Relaxed surfaces of CuTa2Te4 (Pm)

Miller indices refer to the conventional cell with roughly a = 6.7 Å, b = 3.7 Å, c = 7.4 Å, beta = 108.0°. A slab's termination, or an adsorbate's site, needn't be the most stable one. Unless it was free, the lattice is the bulk crystal's, which may come from another functional.

A (10-1) slab (3 Cu, 6 Ta and 12 Te atoms), relaxed in r2SCAN with the first 7 atoms held:
21
Lattice="3.6886 0 0 0 8.2807 0 0 0 29.5068" pbc="T T F"
Te 0 6.749 13.108
Te 0 2.611 13.153
Ta 1.844 0.444 13.694
Cu 0 4.697 14.674
Ta 0 7.484 15.804
Te 1.844 1.205 16.314
Te 1.844 5.342 16.398
Te 0 2.362 7.324
Te 0 6.262 7.491
Ta 1.844 4.25 8.225
Cu 0 0.183 8.851
Ta 0 2.808 10.163
Te 1.844 0.661 10.658
Te 1.844 4.768 10.838
Te 0 3.174 18.666
Te 0 7.301 18.835
Ta 1.844 5.134 19.363
Cu 0 1.13 20.311
Ta 0 3.779 21.33
Te 1.844 1.742 22.099
Te 1.844 5.694 22.128

A (001) slab (4 Cu, 8 Ta and 16 Te atoms), relaxed in r2SCAN with the first 10 atoms held:
28
Lattice="6.7043 0 0 0 7.3772 0 0 0 28.8774" pbc="T T F"
Te 5.539 1.844 12.969
Te 5.539 5.533 12.969
Te 2.008 0 13.547
Te 2.008 3.689 13.547
Cu 4.43 0 14.439
Cu 4.43 3.689 14.439
Te 0.983 1.844 16.506
Te 0.983 5.533 16.506
Te 4.265 0 17.016
Te 4.265 3.689 17.016
Te 3.452 1.969 9.386
Te 3.452 5.408 9.386
Cu 2.021 0 9.617
Te 6.372 0 10.052
Te 6.563 3.689 10.055
Ta 3.896 0 11.488
Ta 1.456 1.863 11.529
Ta 3.883 3.689 11.496
Ta 1.456 5.514 11.529
Ta 1.656 0 18.442
Ta 1.629 3.689 18.431
Ta 5.888 1.836 18.571
Ta 5.888 5.541 18.571
Te 3.318 1.76 19.968
Te 3.318 5.617 19.968
Te 6.591 0 20.559
Te 6.422 3.689 20.612
Cu 2.199 3.689 21.059

A (111) slab (4 Cu, 8 Ta and 16 Te atoms), relaxed in r2SCAN with the first 14 atoms held:
28
Lattice="7.652 0 0 -0.2044 8.2174 0 0 0 24.5324" pbc="T T F"
Cu 5.659 6.514 10.199
Te 1.954 0.079 11.247
Ta 3.407 2.435 11.169
Te 5.742 4.133 11.255
Te 5.719 0.53 11.486
Te 1.759 4.67 11.485
Ta 0.375 2.278 11.585
Cu 3.881 4.814 12.947
Ta 1.629 0.735 13.918
Te 3.964 2.433 14.003
Te -0.028 6.597 13.996
Te -0.019 2.97 14.233
Te 3.737 7.048 14.235
Ta 6.249 0.578 14.334
Te -0.097 5.836 8.262
Te 3.695 6.075 8.27
Te 3.833 1.823 8.363
Te -0.008 2.223 8.426
Ta 5.384 4.042 8.7
Ta 2.134 3.896 9.001
Cu 7.394 8.146 9.603
Cu 2.099 3.254 15.765
Ta 7.45 7.407 16.503
Ta 4.095 7.307 16.784
Te 2.072 0.94 17.028
Te 5.894 1.294 17.084
Te 1.934 5.502 17.171
Te 5.816 5.502 17.668

A (001) slab (2 Cu, 4 Ta and 8 Te atoms), relaxed in r2SCAN with the first 5 atoms held:
14
Lattice="3.6886 0 0 0 6.7043 0 0 0 26.8099" pbc="T T F"
Te 1.844 1.098 10.902
Te 0 4.271 11.479
Cu 0 6.693 12.371
Te 1.844 3.245 14.439
Te 0 6.528 14.948
Te 1.844 5.542 7.428
Te 0 2.084 8.014
Ta 0 6.164 9.425
Ta 1.844 3.695 9.487
Ta 0 3.847 16.387
Ta 1.844 1.48 16.524
Te 1.844 5.607 17.875
Te 0 1.987 18.594
Cu 0 4.434 19.065

A (10-2) slab (4 Cu, 8 Ta and 16 Te atoms), relaxed in r2SCAN with the first 11 atoms held:
28
Lattice="3.6886 0 0 0 13.1557 0 0 0 29.6554" pbc="T T F"
Ta 1.844 11.546 12.39
Te 0 0.58 12.833
Te 1.844 7.33 13.377
Ta 0 9.519 13.761
Te 0 4.335 14.573
Cu 0 1.809 15.104
Te 1.844 11.107 15.082
Ta 1.844 5.866 15.952
Te 0 8.056 16.395
Te 1.844 1.65 16.938
Ta 0 3.839 17.323
Te 0 2.866 7.403
Cu 0 0.477 8.186
Ta 1.844 4.125 9.091
Te 0 6.256 9.291
Te 1.844 13.032 9.804
Ta 0 2.125 10.299
Te 0 10.004 10.977
Cu 0 7.468 11.554
Te 1.844 3.6 11.721
Te 0 11.869 18.043
Cu 0 9.315 18.638
Te 1.844 5.433 18.677
Ta 1.844 0.201 19.504
Te 0 2.342 19.918
Te 1.844 9.092 20.528
Ta 0 11.249 20.699
Te 1.844 12.63 22.238

A (20-3) slab (5 Cu, 10 Ta and 20 Te atoms), relaxed in r2SCAN with the first 14 atoms held:
35
Lattice="3.6886 0 0 0 20.9365 0 0 0 27.6775" pbc="T T F"
Te 0 18.357 11.926
Te 1.844 8.141 12.475
Ta 0 10.364 12.482
Cu 0 15.959 12.879
Ta 1.844 20.101 13.024
Te 0 1.397 13.088
Te 1.844 12.153 13.514
Te 0 5.394 14.164
Te 1.844 16.114 14.713
Ta 0 18.337 14.72
Cu 0 2.995 15.117
Ta 1.844 7.137 15.262
Te 0 9.37 15.326
Te 1.844 20.126 15.752
Te 0 2.797 7.364
Cu 0 0.556 8.515
Te 0 6.455 8.652
Ta 1.844 4.318 8.822
Te 0 10.584 9.602
Te 1.844 0.216 10.214
Ta 0 2.514 10.331
Cu 0 8.134 10.608
Te 0 14.369 10.793
Ta 1.844 12.225 10.882
Te 1.844 4.195 11.499
Te 0 13.408 16.3
Ta 0 5.307 16.861
Te 1.844 3.139 17.041
Cu 0 10.989 17.32
Ta 1.844 15.118 17.495
Te 0 17.293 17.528
Te 1.844 6.976 18.088
Ta 0 13.232 19.023
Te 1.844 11.075 19.215
Te 1.844 14.851 20.31

A (120) slab (6 Cu, 12 Ta and 24 Te atoms), relaxed in r2SCAN with the first 16 atoms held:
42
Lattice="7.3459 0 0 -3.2157 13.2792 0 0 0 25.5126" pbc="T T F"
Te -0.106 3.515 10.993
Te -2.255 10.216 10.976
Ta 4.695 2.407 11.314
Cu -0.003 1.037 11.71
Te 2.499 0.425 11.887
Te 0.322 7.098 11.877
Ta 5.529 5.13 12.446
Te 3.025 4.089 12.747
Te 1.959 10.667 12.765
Ta -0.586 9.559 13.085
Cu 2.062 8.189 13.482
Te 5.603 0.971 13.649
Te 4.564 7.577 13.658
Ta 0.248 12.282 14.218
Te -0.106 4.54 14.537
Te -2.255 11.24 14.519
Te 6.249 2.537 7.033
Te -0.069 6.205 8.016
Te -0.868 12.885 8.105
Cu 0.035 0.687 8.346
Ta 4.395 1.342 8.568
Te 1.345 9.7 8.767
Ta 5.468 4.299 9.204
Te 2.886 3.405 9.258
Cu 1.806 7.282 9.677
Ta -0.715 8.286 9.797
Te 4.265 6.65 10.063
Te 2.611 13.012 10.135
Ta 0.22 11.292 10.781
Ta 4.678 3.402 14.794
Te 2.305 1.53 15.293
Cu -0.248 2.077 15.461
Ta 5.567 6.347 15.744
Te 0.586 8.035 15.672
Cu 3.06 7.433 15.851
Te 2.053 11.36 16.243
Ta -0.553 10.466 16.39
Te 3.465 4.993 16.737
Ta 3.785 0.143 16.996
Te 4.934 8.496 17.476
Te 5.639 1.992 17.577
Te -1.179 12.161 18.518

A (10-3) slab (5 Cu, 10 Ta and 20 Te atoms), relaxed in r2SCAN with the first 17 atoms held:
35
Lattice="3.6886 0 0 0 19.1695 0 0 0 28.8797" pbc="T T F"
Te 1.844 2.911 11.653
Te 1.844 12.443 11.719
Te 0 9.278 12.338
Cu 0 6.697 12.391
Te 0 18.838 12.375
Ta 0 14.523 12.504
Ta 1.844 10.526 13.978
Te 1.844 15.837 14.097
Te 1.844 6.2 14.164
Cu 0 0.454 14.835
Te 0 3.035 14.783
Te 0 12.595 14.82
Ta 0 8.28 14.948
Ta 1.844 4.283 16.422
Te 1.844 9.594 16.541
Te 1.844 19.127 16.608
Te 0 15.962 17.227
Te 0 2.89 7.325
Cu 0 0.397 7.716
Ta 1.844 3.877 9.186
Te 1.844 18.707 9.232
Te 0 15.534 9.773
Te 0 5.919 9.887
Ta 0 1.668 10.053
Cu 0 13.078 10.167
Ta 1.844 16.739 11.513
Te 0 6.329 17.198
Cu 0 13.352 17.297
Ta 0 2.003 17.387
Ta 1.844 17.185 18.903
Te 1.844 3.315 19.015
Te 1.844 12.788 19.126
Te 0 0.051 19.67
Ta 0 14.875 19.706
Te 1.844 15.971 21.459

A (211) slab (5 Cu, 10 Ta and 20 Te atoms), relaxed in r2SCAN with the first 12 atoms held:
35
Lattice="8.22 0 0 -1.4649 9.8603 0 0 0 25.3704" pbc="T T F"
Ta 5.851 0.024 10.779
Te 6.025 7.625 11.523
Te 2.424 7.798 11.715
Ta 4.113 5.568 12.465
Cu 8.217 0.007 12.635
Te 1.876 4.01 12.565
Te 6.47 4.154 12.771
Ta 4.195 2.538 12.911
Te 5.835 0.279 13.656
Te 2.233 0.452 13.847
Ta 2.458 8.082 14.597
Te 0.221 6.524 14.697
Te 6.032 2.599 7.342
Te -0.258 8.882 8.035
Te 3.703 8.607 8.258
Ta 7.182 0.55 8.447
Ta 5.991 7.259 8.959
Te -0.43 5.11 9.119
Te 4.116 5.116 9.4
Ta 5.804 3.064 10.294
Cu 0.205 7.453 10.294
Te 3.536 1.496 10.42
Cu 1.808 5.559 10.464
Te -0.028 1.661 10.67
Cu 6.569 2.537 14.811
Te 4.904 6.657 14.863
Ta 2.523 4.97 15.031
Te 0.623 2.958 16.034
Te 4.241 2.986 15.958
Ta 2.394 0.791 16.429
Cu 3.437 6.729 16.857
Ta 1.004 7.647 16.989
Te 3.23 9.383 17.112
Te -0.991 9.292 17.724
Te 1.886 5.515 18.345
